Relaxed crystal structures

Ti2SiN (P63/mmc), relaxed in r2SCAN:
{"group": "P6_3/mmc", "cell": {"a": 2.971, "c": 12.799}, "sites": [["Ti", "4f", "1/3", "2/3", 0.5927], ["Si", "2c", "1/3", "2/3", 0.25], ["N", "2a", 0, 0, 0]]}

Zr2AlN (P63/mmc), relaxed in r2SCAN:
{"group": "P6_3/mmc", "cell": {"a": 3.244, "c": 14.398}, "sites": [["Zr", "4f", "1/3", "2/3", 0.5888], ["Al", "2c", "1/3", "2/3", 0.25], ["N", "2a", 0, 0, 0]]}

ZrN (P63/mmc), relaxed in r2SCAN:
{"group": "P6_3/mmc", "cell": {"a": 3.215, "c": 10.796}, "sites": [["Zr", "2a", 0, 0, 0], ["Zr", "2c", "1/3", "2/3", 0.25], ["N", "4f", "1/3", "2/3", 0.6184]]}

PtTaN2 (P63/mmc), relaxed in r2SCAN:
{"group": "P6_3/mmc", "cell": {"a": 3.075, "c": 12.428}, "sites": [["Ta", "2a", 0, 0, 0], ["Pt", "2c", "1/3", "2/3", 0.25], ["N", "4f", "1/3", "2/3", 0.0872]]}

TiTaN2 (P63/mmc), relaxed in r2SCAN:
{"group": "P6_3/mmc", "cell": {"a": 2.983, "c": 10.45}, "sites": [["Ti", "2a", 0, 0, 0], ["Ta", "2c", "1/3", "2/3", 0.25], ["N", "4f", "1/3", "2/3", 0.6205]]}

ScMoN2 (P63/mmc), relaxed in PBEsol:
{"group": "P6_3/mmc", "cell": {"a": 3.001, "c": 10.472}, "sites": [["Sc", "2a", 0, 0, 0], ["Mo", "2c", "1/3", "2/3", 0.25], ["N", "4f", "1/3", "2/3", 0.6266]]}
